Trigonal CaAu4Bi2 from first principles

CaAu4Bi2 was derived from SrAu4Sb2 (R-3m; itself a constructed crystal) by replacing Sr by Ca, then replacing Sb by Bi.

Structure relaxed by r2SCAN in the program VASP. Also run on that structure: the hybrid HSE06 (VASP). Relaxed separately: PBEsol (VASP) and the machine-learned potential PET-MAD-S 1.6.

Computing times, on virtual CPUs of a shared AMD EPYC server
Method | k-points | One run
r2SCAN (VASP) | 9×9×9 | not given
r2SCAN (GPAW) | 9×9×9 | 14 min on 8 CPUs
PBEsol (VASP) | 9×9×9 | not given
r2SCAN+rVV10 (VASP) | 9×9×9 | not given
HSE06 (VASP) | 8×8×8 | not given
PET-MAD-S 1.6 | n/a | under 1 s on 1 CPU
One run is the wall time to compute the 7-atom cell from scratch, at fixed geometry with those k-points, plus any analysis of its bands, orbitals and charges, which differs between methods. HSE06 (VASP) takes its exact exchange from every second k-point along each axis.

A machine-learned potential finds that this structure, once disturbed, distorts and gains at least 72 meV per atom. HSE06 tends to make a metal's bands too wide and its moments too large, so a GGA is often nearer to measurement. The density of states is a broadened average over interpolated bands, and can be 20% or more from the value at the Fermi level itself.

The crystal is trigonal (R-3m). Its primitive cell in POSCAR format:
CaAu4Bi2
1.0
-2.436 4.2192 0
2.436 4.2192 0
-2.436 -1.4064 -8.3374
Ca Bi Au
1 2 4
Direct
0 0 0
0.2433 0.5135 0.2702
0.7567 0.4865 0.7298
0.1294 0.7413 0.6119
0.8706 0.2587 0.3881
0.3918 0.2165 0.8247
0.6082 0.7835 0.1753

Formation energy (eV/atom): r2SCAN gives −0.214, PBEsol gives −0.191, PET-MAD-S 1.6 gives −0.200
Volume per atom (Å³): r2SCAN gives 24.48, PBEsol gives 23.60, PET-MAD-S 1.6 gives 24.54
Density of states at E_F (states/eV per atom): r2SCAN gives 0.34, HSE06 gives 0.27, PBEsol gives 0.37

It has no band gap in r2SCAN. It has none in HSE06 either.

At 0 K, PET-MAD-S 1.6 finds a vibration that is very soft or unstable.